Relaxed point defects in Zn2As2O7 (P21/c)

Each is one defect in a periodic cell, named by the atoms that it adds and removes. Nearby atoms may have rearranged, and its site needn't be the most stable one. Unless it was free, the lattice is the bulk crystal's, which may come from another functional.

One O vacancy (As16O55Zn16), relaxed in r2SCAN:
87
Lattice="-4.8265 0 -9.0006 6.7481 -8.2497 -0.1697 -18.3227 0 -8.6612" pbc="T T T"
As -20.898 -2.094 -17.342
O -19.529 -2.981 -16.923
Zn -14.739 -7.398 -16.163
O -21.409 -1.082 -16.147
O -16.996 -3.347 -15.56
As -15.77 -4.308 -14.955
Zn -18.958 -3.232 -14.954
O -18.74 -1.093 -15.031
O -14.563 -3.114 -14.334
O -14.197 -7.115 -14.247
As -12.814 -6.104 -13.988
Zn -9.578 -7.28 -13.717
O -16.194 -5.218 -13.611
O -16.325 -1.038 -13.484
O -11.667 -7.211 -13.342
O -11.82 -3.073 -13.144
As -15.091 -2.027 -12.952
Zn -18.539 -0.93 -12.983
O -13.727 -1.134 -12.523
O -13.436 -5.136 -12.332
O -8.898 -3.088 -11.906
Zn -9.03 -5.023 -11.753
As -12.256 -3.983 -11.768
O -15.596 -3.054 -11.768
O -9.254 -7.179 -11.688
Zn -15.589 -5.005 -11.618
O -10.983 -4.891 -11.154
O -11.231 -0.776 -11.12
O -18.021 -0.775 -10.965
O -6.198 -3.041 -10.758
As -3.249 -8.066 -10.695
O -6.614 -7.228 -10.567
O -12.958 -3.01 -10.585
As -10.043 -8.078 -10.516
Zn -13.218 -0.91 -10.544
O -8.812 -1.024 -9.886
O -8.449 -5.273 -9.798
O -15.598 -1.022 -9.723
As -7.091 -6.181 -9.39
Zn -3.725 -5.12 -9.355
O -3.663 -7.151 -9.346
O -10.429 -7.158 -9.159
Zn -10.506 -5.122 -9.154
O -3.817 -3.11 -9.169
O -10.553 -3.088 -9.031
O -5.848 -5.173 -8.898
O -12.59 -5.156 -8.662
Zn -5.925 -3.159 -8.72
O -5.993 -1.126 -8.67
Zn -12.661 -3.13 -8.568
As -9.333 -2.075 -8.507
O -12.715 -1.087 -8.537
O -0.826 -7.229 -8.127
O -7.989 -2.995 -8.028
O -7.557 -7.194 -7.947
Zn -3.167 -7.346 -7.317
O -3.475 -5.203 -7.287
O -9.815 -1.04 -7.317
As -6.377 -0.163 -7.346
As -13.119 -0.178 -7.185
O -10.1 -5.173 -7.119
O 1.606 -7.46 -6.923
O -5.148 -7.459 -6.755
O -5.609 -3.493 -6.693
O -7.18 -1.025 -6.151
O -0.793 -5.157 -6.135
As -4.282 -4.341 -6.102
Zn -7.514 -3.057 -6.079
O -3.124 -3.123 -5.502
O -2.648 -7.062 -5.357
Zn 2.134 -7.265 -4.909
As -1.273 -6.183 -4.933
O -4.694 -5.251 -4.751
O -4.797 -1.042 -4.619
O -0.035 -7.193 -4.429
O -0.192 -2.977 -4.288
As -3.576 -2.07 -4.101
Zn -6.853 -0.968 -4.108
O -2.223 -1.17 -3.669
O -1.754 -5.113 -3.552
O 2.381 -7.185 -2.867
As -0.561 -3.919 -2.94
O 0.692 -4.864 -2.36
O 5.017 -7.225 -1.677
Zn -1.669 -0.91 -1.699
O 3.152 -5.278 -0.958
As 4.505 -6.177 -0.516
